Relaxed point defects in IrBi3O9Ga2 (P-3)

Each is one defect in a periodic cell, named by the atoms that it adds and removes. Nearby atoms may have rearranged, and its site needn't be the most stable one. Unless it was free, the lattice is the bulk crystal's, which may come from another functional.

One interstitial Ga atom (Bi24Ga17Ir8O72, charge +2, atomic moments summing to 0.8 μB), loosely relaxed in r2SCAN+rVV10:
121
Lattice="10.37 0 0 5.185 8.9807 0 0 0 18.7765" pbc="T T T"
Ga 10.376 0.059 0.107
O 9.518 1.547 1.028
O 1.688 0.052 1.078
O 4.225 1.658 1.12
O 6.821 2.873 1.133
O 12.022 2.911 1.106
O 9.729 4.523 1.11
O 6.828 6.152 1.137
O 12.002 6.218 1.124
O 9.398 7.327 1.138
O 14.678 7.59 1.106
O 7.084 0.068 1.16
O 4.479 4.532 1.161
Bi 5.176 0.002 2.099
Bi 7.813 4.527 2.074
Bi 12.926 4.546 2.11
Bi 10.176 0.015 3.107
Bi 2.731 1.46 4.175
Bi 7.665 1.608 4.153
Bi 5.254 5.85 4.2
Bi 10.35 5.943 4.198
O 11.109 1.345 5.024
O 13.939 8.84 5.037
O 11.336 4.299 5.11
O 13.72 5.935 5.122
O 11.31 7.563 5.146
O 5.839 1.433 5.194
O 3.581 3.109 5.154
O 8.739 3.102 5.165
O 6.188 4.255 5.206
O 8.494 5.936 5.205
O 6.101 7.519 5.237
O 8.725 8.799 5.204
Ga 10.393 2.943 6.184
Ga 2.61 4.448 6.23
Ga 12.978 7.428 6.179
Ga 5.2 2.936 6.293
Ga 7.81 4.442 6.321
Ga 7.795 7.428 6.283
Ga 5.215 8.912 6.344
Ga 10.381 8.916 6.291
O 12.051 3.017 7.229
O 9.685 1.459 7.276
O 4.257 4.321 7.343
O 9.487 4.302 7.339
O 12.262 5.939 7.288
O 14.588 7.576 7.325
O 12.082 8.811 7.275
O 4.485 1.445 7.387
O 6.866 3.052 7.373
O 7.068 5.939 7.385
O 9.452 7.552 7.366
O 6.865 8.805 7.373
Bi 7.822 1.424 8.292
Bi 2.603 1.476 8.32
Bi 10.417 5.929 8.311
Bi 5.17 5.951 8.314
Bi 5.181 2.999 10.491
Bi 10.373 2.962 10.499
Bi 7.74 7.502 10.488
Bi 12.986 7.515 10.496
O 11.303 4.611 11.43
O 8.702 5.874 11.424
O 11.095 7.501 11.427
O 3.483 0.123 11.506
O 8.71 0.142 11.533
O 0.938 1.375 11.536
O 6.133 1.392 11.468
O 3.312 2.987 11.48
O 8.526 2.976 11.507
O 6.1 4.631 11.468
O 3.527 5.911 11.512
O 5.888 7.49 11.524
Ga 5.179 0.023 12.501
Ga 10.365 0.008 12.55
Ga 2.593 4.492 12.515
Ga 7.765 4.498 12.503
Ga 10.364 5.997 12.486
Ga 2.586 1.507 12.606
Ga 7.775 1.508 12.602
Ga 5.177 5.999 12.597
O 6.808 0.146 13.643
O 4.243 1.365 13.65
O 7.071 3.016 13.643
O 4.227 4.641 13.648
O 9.398 4.682 13.606
O 11.988 5.827 13.606
O 6.843 5.854 13.636
O 9.703 7.496 13.599
O 1.875 3.023 13.654
O 1.62 0.118 13.76
O 9.458 1.365 13.76
O 4.458 7.533 13.759
Bi 5.181 3.01 14.597
Bi 10.37 3.126 14.613
Bi 7.868 7.422 14.597
Bi 12.844 7.458 14.602
Bi 10.376 0.021 15.957
Bi 5.144 0.07 16.567
Bi 2.64 4.55 16.564
Bi 7.734 4.511 16.579
O 3.248 0.029 17.539
O 6.13 1.712 17.517
O 3.54 2.866 17.525
O 8.726 2.876 17.523
O 11.083 4.543 17.487
O 8.7 6.16 17.536
O 11.313 7.42 17.535
O 11.182 1.438 17.627
O 5.824 4.555 17.552
O 13.903 6.213 17.562
O 8.761 0.057 17.651
O 5.98 7.615 17.685
Ir 2.57 1.525 18.719
Ir 7.786 1.543 18.714
Ir 5.169 3.034 18.733
Ir 10.38 3.028 18.691
Ir 10.371 6.031 18.694
Ir 7.753 7.522 18.741
Ir 12.967 7.567 18.74
Ir 5.161 6.051 18.757

One interstitial Bi atom (Bi25Ga16Ir8O72, charge +3), loosely relaxed in r2SCAN+rVV10:
121
Lattice="10.37 0 0 5.185 8.9807 0 0 0 18.7765" pbc="T T T"
Ir 7.8 1.536 0.008
Ir 5.214 3.032 0.003
Bi 0.086 0.071 0.056
O 1.714 2.911 1.111
O 6.872 6.11 1.098
O 7.086 0.028 1.171
O 4.269 1.662 1.178
O 6.852 2.859 1.212
O 4.516 4.54 1.197
O 9.766 4.517 1.178
O 12.009 6.207 1.161
O 9.424 7.296 1.169
O 2.052 0.018 1.345
O 9.41 1.746 1.363
O 4.233 7.333 1.373
Bi 7.851 4.522 2.122
Bi 12.956 4.557 2.128
Bi 10.362 8.954 2.132
Bi 15.464 8.954 3.155
Bi 2.745 1.543 4.084
Bi 7.58 1.643 4.095
Bi 5.155 5.754 4.1
Bi 10.347 5.97 4.135
O 11.07 1.395 4.909
O 6.01 7.622 4.908
O 13.926 8.896 4.899
O 8.68 3.124 5.114
O 3.559 3.159 5.144
O 11.296 4.33 5.093
O 13.669 5.946 5.096
O 8.453 5.968 5.101
O 11.292 7.605 5.097
O 8.71 8.846 5.107
O 5.798 1.484 5.167
O 6.145 4.247 5.155
Ga 10.34 2.991 6.141
Ga 12.934 7.444 6.132
Ga 7.776 7.47 6.139
Ga 12.931 4.472 6.224
Ga 10.349 8.944 6.241
Ga 15.536 8.964 6.246
Ga 5.16 2.968 6.299
Ga 7.77 4.481 6.251
O 9.646 1.487 7.199
O 12.001 3.026 7.197
O 6.969 6.011 7.198
O 14.576 7.606 7.193
O 6.818 8.813 7.202
O 12.069 8.859 7.205
O 9.429 4.349 7.288
O 4.216 4.355 7.336
O 12.221 5.975 7.27
O 9.405 7.577 7.282
O 4.44 1.46 7.351
O 6.833 3.1 7.35
Bi 2.542 1.447 8.246
Bi 7.796 1.462 8.247
Bi 5.143 6.008 8.239
Bi 10.36 5.971 8.268
Bi 10.379 2.938 10.548
Bi 5.182 2.994 10.527
Bi 7.719 7.487 10.552
Bi 12.999 7.511 10.551
O 11.314 4.599 11.43
O 8.696 5.853 11.438
O 11.093 7.488 11.429
O 6.129 1.379 11.498
O 3.313 2.974 11.506
O 6.107 4.616 11.512
O 3.46 0.092 11.574
O 8.719 0.138 11.599
O 0.947 1.352 11.598
O 8.547 2.947 11.574
O 3.537 5.925 11.585
O 5.878 7.473 11.606
Ga 5.182 0.006 12.531
Ga 2.6 4.477 12.542
Ga 7.768 4.479 12.549
Ga 10.366 5.978 12.484
Ga 15.553 8.979 12.577
Ga 2.594 1.505 12.656
Ga 7.761 1.492 12.65
Ga 5.195 5.969 12.661
O 9.403 4.683 13.625
O 11.972 5.787 13.62
O 9.737 7.469 13.619
O 6.812 0.117 13.668
O 4.242 1.345 13.683
O 1.876 3.012 13.682
O 7.077 2.993 13.686
O 4.232 4.625 13.688
O 6.86 5.845 13.689
O 1.592 0.081 13.883
O 9.494 1.334 13.886
O 4.452 7.553 13.901
Bi 5.184 2.987 14.644
Bi 10.396 3.174 14.689
Bi 7.936 7.375 14.682
Bi 12.762 7.408 14.675
Bi 15.531 8.952 15.723
Bi 5.241 0.072 16.604
Bi 2.645 4.487 16.596
Bi 7.742 4.502 16.602
O 8.48 0.036 17.415
O 1.018 1.731 17.379
O 6.172 7.33 17.394
O 5.822 4.537 17.546
O 11.081 4.499 17.519
O 8.74 6.16 17.519
O 3.365 0.016 17.598
O 6.193 1.723 17.567
O 3.6 2.84 17.557
O 8.717 2.923 17.645
O 13.901 6.154 17.597
O 11.365 7.378 17.556
Ir 2.647 1.519 18.748
Ir 10.396 6.007 18.717
Ir 7.815 7.492 18.745
Ir 10.41 3.03 18.753
Ir 5.188 6.022 18.754
Ir 12.985 7.526 18.769

O in place of one Ga atom (Bi24Ga15Ir8O73, charge -1), loosely relaxed in r2SCAN+rVV10:
120
Lattice="10.37 0 0 5.185 8.9807 0 0 0 18.7765" pbc="T T T"
Ir 2.555 1.488 0.051
Ir 7.724 1.503 0.053
Ir 5.144 3.015 0.065
Ir 10.337 2.978 0.062
Ir 5.14 6 0.097
Ir 10.336 5.983 0.053
Ir 7.739 7.49 0.054
Ir 12.919 7.488 0.108
O 4.213 1.635 1.227
O 11.987 2.841 1.25
O 6.785 2.859 1.239
O 9.657 4.478 1.245
O 9.382 7.329 1.249
O 7.019 8.977 1.24
O 7.036 0.027 1.273
O 9.361 1.636 1.267
O 4.47 4.503 1.325
O 11.955 6.133 1.285
O 6.797 6.158 1.262
O 14.554 7.323 1.328
Bi 7.754 4.495 2.199
Bi 10.323 8.974 2.248
Bi 10.304 0.016 2.328
Bi 12.902 4.486 2.28
Bi 7.673 1.638 4.098
Bi 2.615 1.471 4.246
Bi 10.145 5.897 4.231
Bi 5.283 5.993 4.189
O 13.634 8.706 4.423
O 11.071 1.635 4.934
O 13.679 5.914 4.897
O 11.119 7.584 5.008
O 5.778 1.511 5.084
O 3.546 3.155 5.167
O 6.128 4.385 5.228
O 11.267 4.417 5.182
O 8.685 3.103 5.297
O 8.334 6.064 5.344
O 6.112 7.593 5.524
O 8.592 8.902 5.484
Ga 12.918 7.539 5.77
Ga 12.955 4.491 6.186
Ga 5.193 0.01 6.263
Ga 10.378 2.849 6.263
Ga 5.188 2.989 6.262
O 5.202 8.418 6.296
Ga 7.802 4.491 6.401
Ga 7.85 7.534 6.64
O 14.636 7.534 6.943
O 12.201 8.917 6.954
O 12.421 6.095 7.147
O 12.054 3.105 7.27
O 4.257 4.383 7.344
O 4.584 1.513 7.43
O 6.825 3.137 7.386
O 9.512 4.433 7.352
O 9.649 7.563 7.444
O 9.685 1.684 7.647
O 7.066 5.948 7.591
O 7.206 8.674 8.053
Bi 7.758 1.436 8.266
Bi 10.63 5.922 8.282
Bi 5.11 6.013 8.336
Bi 2.701 1.622 8.445
Bi 7.835 7.461 10.33
Bi 5.256 2.984 10.402
Bi 10.365 3.007 10.363
Bi 12.981 7.512 10.436
O 3.556 0.149 11.326
O 6.161 4.647 11.342
O 5.929 7.49 11.317
O 8.733 0.143 11.386
O 0.963 1.4 11.353
O 6.155 1.366 11.405
O 3.382 3.001 11.389
O 8.501 2.968 11.368
O 11.348 4.607 11.392
O 8.797 5.811 11.385
O 3.561 5.873 11.354
O 11.118 7.482 11.39
Ga 0.042 0.007 12.407
Ga 2.622 1.503 12.437
Ga 2.624 4.491 12.436
Ga 7.825 4.496 12.43
Ga 5.227 6.006 12.439
Ga 10.379 8.978 12.444
Ga 7.802 1.5 12.494
Ga 10.397 5.962 12.476
O 1.681 0.128 13.506
O 4.267 1.358 13.546
O 9.47 1.364 13.544
O 1.923 2.994 13.548
O 7.069 3.014 13.536
O 4.279 4.637 13.524
O 6.876 5.869 13.523
O 4.502 7.496 13.514
O 9.668 7.487 13.536
O 6.858 0.123 13.562
O 9.46 4.594 13.583
O 12.064 5.863 13.55
Bi 5.189 3.004 14.5
Bi 10.419 2.973 14.525
Bi 7.791 7.497 14.501
Bi 13.008 7.486 14.508
Bi 5.157 0.006 16.662
Bi 7.737 4.491 16.659
Bi 12.933 4.5 16.672
Bi 15.507 8.971 16.673
O 11.28 1.634 17.629
O 6.087 1.683 17.617
O 8.689 2.846 17.638
O 3.503 2.853 17.638
O 5.843 4.523 17.649
O 11.027 4.475 17.632
O 8.697 6.135 17.621
O 8.43 8.978 17.609
O 13.857 6.128 17.687
O 6.08 7.334 17.655
O 11.287 7.355 17.661
O 13.607 8.972 17.651

O in place of one Ga atom (Bi24Ga15Ir8O73, charge -3), loosely relaxed in r2SCAN+rVV10:
120
Lattice="10.37 0 0 5.185 8.9807 0 0 0 18.7765" pbc="T T T"
Ir 7.8 1.406 0.021
Ir 2.577 1.359 0.11
Ir 10.367 2.916 0.109
Ir 5.213 5.832 0.134
Ir 10.415 5.895 0.075
Ir 13.042 7.371 0.083
Ir 7.788 7.374 0.192
O 4.306 1.461 1.188
O 6.825 2.747 1.155
O 4.466 4.287 1.243
O 12.069 6.03 1.243
O 12.352 8.888 1.224
O 9.37 1.62 1.279
O 1.63 2.706 1.299
O 9.75 4.433 1.329
O 9.471 7.189 1.317
O 6.845 5.996 1.362
O 4.273 7.158 1.352
O 7.107 8.885 1.405
Bi 10.481 8.834 2.209
Bi 7.834 4.339 2.333
Bi 2.573 4.352 2.257
Bi 15.522 8.926 2.513
Bi 5.062 5.79 4.01
Bi 3.16 1.353 4.198
Bi 10.535 5.859 4.211
O 0.959 1.478 4.306
Bi 7.502 1.568 4.262
O 6.048 7.606 4.401
O 8.506 5.509 4.5
O 13.518 8.663 4.458
O 13.52 5.916 5.019
O 6.112 4.216 5.056
O 5.514 1.392 5.18
O 3.47 3.119 5.292
O 11.257 4.217 5.323
O 8.609 2.846 5.534
O 11.014 7.486 5.466
O 10.991 1.189 5.707
O 8.344 8.898 5.718
Ga 13.046 7.589 6.004
Ga 7.755 4.645 6.104
Ga 6.468 8.24 6.185
Ga 5.138 3.031 6.335
Ga 12.905 4.513 6.324
Ga 10.266 2.947 6.533
Ga 10.221 8.893 6.56
O 6.862 6.28 6.81
O 4.492 7.639 6.805
O 7.069 0.13 6.977
O 9.374 4.698 7.177
O 4.221 4.442 7.331
O 6.754 3.374 7.416
O 12.435 6.143 7.363
O 11.97 3.218 7.546
O 4.547 1.58 7.564
O 6.765 8.817 8
O 9.588 1.995 8.092
Bi 5.198 6.164 8.083
O 9.779 7.841 8.091
Bi 7.567 1.637 8.362
Bi 10.57 5.957 8.387
Bi 2.603 1.576 8.514
Bi 10.37 3.051 10.348
Bi 7.807 7.494 10.288
Bi 5.192 3.082 10.393
Bi 13.015 7.525 10.395
O 3.526 0.156 11.316
O 8.717 0.174 11.385
O 0.95 1.425 11.362
O 6.114 1.45 11.4
O 3.338 3.041 11.411
O 8.486 3.012 11.354
O 6.153 4.681 11.384
O 11.359 4.677 11.442
O 3.56 5.911 11.398
O 8.776 5.88 11.368
O 5.931 7.525 11.366
O 11.156 7.523 11.386
Ga 0.029 0.037 12.411
Ga 5.193 0.037 12.403
Ga 2.601 1.531 12.445
Ga 7.821 4.535 12.428
Ga 7.784 1.543 12.471
Ga 12.979 4.539 12.481
Ga 5.222 6.044 12.461
Ga 10.409 6.013 12.467
O 1.671 0.166 13.528
O 6.842 0.173 13.549
O 4.253 1.375 13.53
O 9.454 1.398 13.537
O 4.494 7.533 13.546
O 9.668 7.525 13.507
O 1.906 3.021 13.581
O 7.082 3.046 13.552
O 9.453 4.64 13.568
O 4.282 4.651 13.551
O 6.875 5.898 13.55
O 12.059 5.912 13.613
Bi 5.198 2.999 14.51
Bi 10.386 3.006 14.532
Bi 7.803 7.529 14.501
Bi 12.997 7.554 14.54
Bi 2.63 4.384 16.666
Bi 7.785 4.444 16.677
Bi 5.263 8.844 16.719
Bi 10.339 8.848 16.674
O 6.163 1.532 17.532
O 3.502 2.672 17.599
O 8.736 2.807 17.645
O 5.86 4.382 17.593
O 11.111 4.397 17.639
O 11.374 7.251 17.648
O 13.718 8.863 17.62
O 0.923 1.541 17.704
O 3.599 5.993 17.674
O 8.726 6.054 17.705
O 8.461 8.84 17.701
O 6.156 7.221 17.768
Ir 5.187 2.844 18.771

O in place of one Ga atom (Bi24Ga15Ir8O73, charge -5), loosely relaxed in r2SCAN+rVV10:
120
Lattice="10.37 0 0 5.185 8.9807 0 0 0 18.7765" pbc="T T T"
Ir 7.82 1.516 0.047
Ir 10.472 5.904 0.041
Ir 5.335 6.029 0.048
Ir 13.045 7.482 0.023
Ir 2.754 1.49 0.161
Ir 10.477 2.938 0.175
Ir 7.957 7.472 0.168
O 12.017 8.976 0.979
O 6.921 2.949 1.17
O 4.558 4.512 1.183
O 12.156 6.041 1.152
O 4.396 7.429 1.164
O 9.399 1.66 1.347
O 4.4 1.785 1.258
O 9.806 4.473 1.333
O 6.952 6.11 1.316
O 9.575 7.195 1.31
O 1.749 2.774 1.381
O 7.669 8.976 1.465
Bi 5.12 0.014 2.25
Bi 2.707 4.486 2.262
Bi 7.889 4.459 2.351
Bi 10.375 0.011 2.537
O 13.818 8.537 3.577
Bi 2.795 1.635 4.279
Bi 5.047 5.916 4.289
Bi 10.528 6.185 4.311
Bi 7.644 1.34 4.438
O 6.257 7.522 4.687
O 11.192 1.701 4.842
O 6.195 4.254 5.07
O 8.578 5.976 5.052
O 8.815 3.066 5.175
O 3.654 3.368 5.249
O 11.46 4.543 5.186
O 8.625 8.933 5.388
O 5.686 1.417 5.469
O 11.344 7.699 5.512
O 13.912 6.22 5.758
Ga 7.581 7.498 6.109
O 8.302 0.396 6.203
Ga 10.489 2.953 6.155
Ga 7.819 4.444 6.157
Ga 5.182 2.989 6.45
Ga 2.69 4.596 6.451
Ga 5.03 0.022 6.663
Ga 12.879 7.576 6.737
O 6.918 5.937 7.026
O 12.14 3.126 7.172
O 9.441 4.403 7.255
O 6.911 3.09 7.376
O 9.24 7.494 7.377
O 4.239 1.543 7.647
O 4.34 4.384 7.627
O 12.183 5.907 7.608
O 6.752 8.477 7.557
O 10.142 1.819 7.76
O 11.669 8.632 7.969
Bi 8.048 1.362 8.109
O 14.217 7.641 8.19
Bi 2.091 1.365 8.297
Bi 10.232 5.967 8.371
Bi 5.329 6.13 8.401
Bi 5.119 2.925 10.201
Bi 12.828 7.504 10.203
Bi 10.296 3.045 10.305
Bi 7.805 7.496 10.315
O 3.52 5.863 11.24
O 8.652 0.123 11.273
O 3.444 0.159 11.345
O 0.853 1.423 11.334
O 6.051 1.363 11.33
O 3.27 2.983 11.283
O 8.432 2.982 11.321
O 6.06 4.576 11.278
O 5.912 7.498 11.293
O 11.262 4.651 11.359
O 8.648 5.841 11.375
O 10.901 7.484 11.37
Ga 10.306 0.002 12.324
Ga 12.942 4.526 12.318
Ga 5.14 5.973 12.315
Ga 2.532 1.526 12.393
Ga 7.711 1.475 12.361
Ga 7.701 4.473 12.372
Ga 10.309 6.001 12.444
Ga 10.299 8.976 12.398
O 4.445 7.481 13.434
O 1.58 0.148 13.477
O 6.789 0.122 13.496
O 9.367 1.35 13.478
O 4.193 1.372 13.506
O 1.851 3.021 13.481
O 7.006 2.985 13.486
O 4.195 4.626 13.458
O 9.387 4.588 13.511
O 6.767 5.84 13.486
O 12.008 5.885 13.496
O 9.556 7.49 13.581
Bi 5.132 3.012 14.448
Bi 10.344 2.954 14.445
Bi 12.967 7.498 14.442
Bi 7.656 7.486 14.476
Bi 7.901 4.418 16.638
Bi 2.691 4.57 16.653
Bi 5.245 8.975 16.736
Bi 10.512 8.956 16.676
O 6.259 1.725 17.508
O 5.97 4.54 17.522
O 8.465 0.018 17.597
O 3.572 2.895 17.603
O 3.728 6.213 17.601
O 11.431 7.218 17.563
O 8.875 2.838 17.704
O 11.196 4.39 17.651
O 8.771 6.052 17.652
O 6.304 7.407 17.706
O 1.031 1.523 17.809
O 8.712 8.976 17.768
Ir 5.28 3.056 18.748

O in place of one Ir atom (Bi24Ga16Ir7O73, charge -3), loosely relaxed in r2SCAN+rVV10:
120
Lattice="10.37 0 0 5.185 8.9807 0 0 0 18.7765" pbc="T T T"
O 12.262 3.332 0.003
Ir 12.771 7.435 0.049
Ir 7.863 7.511 0.001
O 10.601 0.886 0.077
Ir 7.634 1.528 0.277
O 11.765 8.941 1.05
O 4.127 1.986 1.094
O 9.629 4.433 1.148
O 11.913 5.924 1.127
O 2.467 0.15 1.193
O 4.464 4.654 1.159
O 6.786 6.297 1.198
O 9.439 7.134 1.229
O 14.451 7.356 1.218
O 6.708 3.002 1.331
Bi 2.485 4.168 1.815
Bi 0.06 0.069 1.914
O 8.783 1.438 1.988
Bi 4.693 0.108 2.053
Bi 7.842 4.659 2.159
Bi 7.654 1.499 4.123
Bi 2.528 1.537 4.25
Bi 5.095 6.02 4.163
Bi 10.363 6.031 4.175
O 8.651 3.136 5.147
O 5.732 1.522 5.248
O 11.035 1.516 5.219
O 3.438 3.156 5.244
O 6.032 4.419 5.206
O 11.251 4.402 5.204
O 8.479 6.019 5.187
O 13.609 6.009 5.191
O 6.047 7.609 5.206
O 11.232 7.659 5.215
O 8.617 8.891 5.247
O 13.855 8.884 5.167
Ga 10.291 3.022 6.237
Ga 7.718 4.505 6.23
Ga 12.903 7.533 6.239
Ga 5.105 0.05 6.317
Ga 10.299 0.013 6.269
Ga 5.111 3.017 6.283
Ga 12.894 4.528 6.302
Ga 7.711 7.493 6.264
O 9.598 1.525 7.361
O 6.783 3.153 7.359
O 11.939 3.155 7.382
O 4.187 4.394 7.394
O 9.363 4.374 7.352
O 7.024 6.001 7.361
O 12.187 6.032 7.366
O 9.366 7.634 7.385
O 14.544 7.633 7.368
O 6.762 8.855 7.384
O 11.973 8.88 7.382
O 4.385 1.535 7.462
Bi 7.729 1.533 8.327
Bi 5.15 6.021 8.333
Bi 10.309 5.994 8.322
Bi 2.486 1.518 8.367
Bi 5.274 2.971 10.498
Bi 10.4 3.006 10.492
Bi 7.854 7.486 10.504
Bi 12.975 7.487 10.489
O 3.609 0.141 11.449
O 8.759 0.126 11.425
O 1.007 1.368 11.41
O 3.374 2.982 11.405
O 8.524 2.985 11.444
O 11.36 4.647 11.413
O 3.599 5.862 11.408
O 5.947 7.47 11.399
O 6.194 1.339 11.475
O 6.19 4.618 11.455
O 8.776 5.859 11.468
O 11.114 7.478 11.479
Ga 2.653 4.494 12.488
Ga 5.261 5.983 12.541
Ga 5.248 8.976 12.5
Ga 2.664 1.487 12.553
Ga 7.838 1.487 12.589
Ga 7.843 4.481 12.58
Ga 10.415 5.988 12.6
Ga 10.431 8.976 12.593
O 1.944 3.002 13.549
O 1.719 0.089 13.558
O 4.322 1.398 13.631
O 9.518 1.355 13.577
O 7.099 2.985 13.623
O 4.286 4.63 13.591
O 9.52 4.577 13.601
O 6.91 5.876 13.63
O 12.11 5.86 13.594
O 4.544 7.477 13.58
O 6.93 0.076 13.651
O 9.684 7.493 13.673
Bi 10.494 2.946 14.625
Bi 13.092 7.421 14.63
Bi 5.209 3.048 14.664
Bi 7.792 7.51 14.688
Bi 5.547 0.065 16.625
O 1.697 1.531 16.635
Bi 8.068 4.18 16.717
Bi 10.322 0.3 16.933
Bi 12.603 4.428 16.898
O 10.41 4.538 17.02
O 3.884 2.898 17.195
O 11.284 7.155 17.47
O 6.203 7.472 17.522
O 6.282 1.874 17.586
O 6.089 4.656 17.615
O 8.592 6.094 17.589
O 13.824 6.175 17.647
O 8.048 0.044 17.74
O 8.943 8.896 17.752
O 8.753 2.715 18.023
Ir 2.829 1.601 18.312
Ir 10.256 5.791 18.637
Ir 5.248 3.195 18.707
Ir 5.173 6.135 18.728

O in place of one Bi atom (Bi23Ga16Ir8O73, charge -3, atomic moments summing to 1.9 μB), loosely relaxed in r2SCAN+rVV10:
120
Lattice="10.37 0 0 5.185 8.9807 0 0 0 18.7765" pbc="T T T"
Ir 5.187 2.963 0.23
Ir 5.193 5.951 0.22
Ir 7.777 1.492 0.319
Ir 10.366 5.965 0.324
Ir 12.961 7.458 0.287
Ir 2.567 1.493 0.379
Ir 10.346 3.004 0.438
Ir 7.765 7.479 0.383
O 4.264 7.273 1.29
O 4.519 4.457 1.404
O 12.184 8.968 1.427
O 4.233 1.703 1.502
O 9.356 1.691 1.454
O 6.77 2.81 1.478
O 6.766 6.097 1.501
O 12.049 6.077 1.456
O 9.434 7.324 1.52
O 7.165 8.977 1.52
O 1.64 2.827 1.63
O 9.67 4.524 1.573
Bi 5.186 0.065 2.56
Bi 2.712 4.462 2.559
Bi 7.573 4.461 2.672
O 14.275 8.583 3.621
Bi 4.921 6.835 3.705
Bi 2.249 1.293 3.972
Bi 8.1 1.381 4.024
Bi 10.382 5.971 4.02
O 3.446 3.066 4.736
O 6.281 4.231 4.67
O 5.906 1.311 4.86
O 8.447 5.979 4.937
O 11.379 4.375 5.014
O 13.661 6.154 5.021
O 8.661 8.806 4.964
O 8.904 3.179 5.09
O 11.292 7.594 5.076
O 6.058 7.825 5.22
O 11.017 1.508 5.303
Ga 5.234 2.943 5.681
O 8.425 0.42 5.974
Ga 7.762 4.447 6.007
Ga 2.682 4.511 5.988
Ga 7.725 7.457 6.069
Ga 10.307 8.947 6.103
Ga 12.9 7.494 6.238
Ga 10.437 3.086 6.26
Ga 10.409 0.104 6.491
O 4.366 4.314 6.878
O 4.457 1.549 7.01
O 6.815 3.06 7.004
O 7.03 5.922 7.116
O 12.161 3.214 7.204
O 9.469 4.482 7.247
O 12.347 5.909 7.242
O 9.315 7.581 7.153
O 14.607 7.602 7.378
O 6.925 8.816 7.416
O 11.722 8.542 7.491
O 9.958 1.671 7.681
Bi 7.76 1.383 7.886
Bi 2.702 1.576 8.144
Bi 5.175 5.826 8.059
Bi 10.446 6.119 8.159
Bi 10.373 2.995 10.191
Bi 7.798 7.479 10.231
Bi 13.002 7.502 10.24
Bi 5.265 2.978 10.273
O 3.56 0.121 11.22
O 0.97 1.382 11.204
O 3.379 2.995 11.232
O 8.512 2.982 11.231
O 11.346 4.627 11.235
O 3.575 5.873 11.242
O 8.752 5.866 11.243
O 5.934 7.476 11.231
O 8.74 0.133 11.254
O 6.158 1.366 11.275
O 6.162 4.615 11.252
O 11.136 7.493 11.261
Ga 0.038 0.009 12.29
Ga 2.625 1.502 12.297
Ga 7.815 1.499 12.345
Ga 2.626 4.501 12.291
Ga 7.825 4.489 12.315
Ga 5.216 5.989 12.335
Ga 10.417 5.984 12.321
Ga 10.397 8.971 12.329
O 1.691 0.126 13.38
O 6.875 0.124 13.437
O 4.274 1.369 13.409
O 9.484 1.383 13.405
O 1.91 2.995 13.388
O 7.089 3 13.426
O 4.281 4.61 13.413
O 9.478 4.605 13.41
O 6.881 5.867 13.414
O 12.073 5.871 13.422
O 4.503 7.496 13.41
O 9.666 7.479 13.414
Bi 5.21 2.989 14.393
Bi 10.424 2.991 14.387
Bi 7.794 7.498 14.39
Bi 13.011 7.487 14.406
Bi 7.85 4.457 16.889
Bi 12.941 4.493 16.875
Bi 10.294 8.943 16.899
Bi 10.373 0.015 16.978
O 5.923 4.421 17.747
O 6.118 1.574 17.816
O 13.921 6.153 17.78
O 3.257 0 17.937
O 3.491 2.86 17.85
O 8.764 2.857 17.926
O 11.115 4.466 17.914
O 8.691 6.093 17.917
O 6.175 7.321 17.87
O 11.269 7.339 17.855
O 13.616 8.977 17.874
O 11.284 1.643 17.995
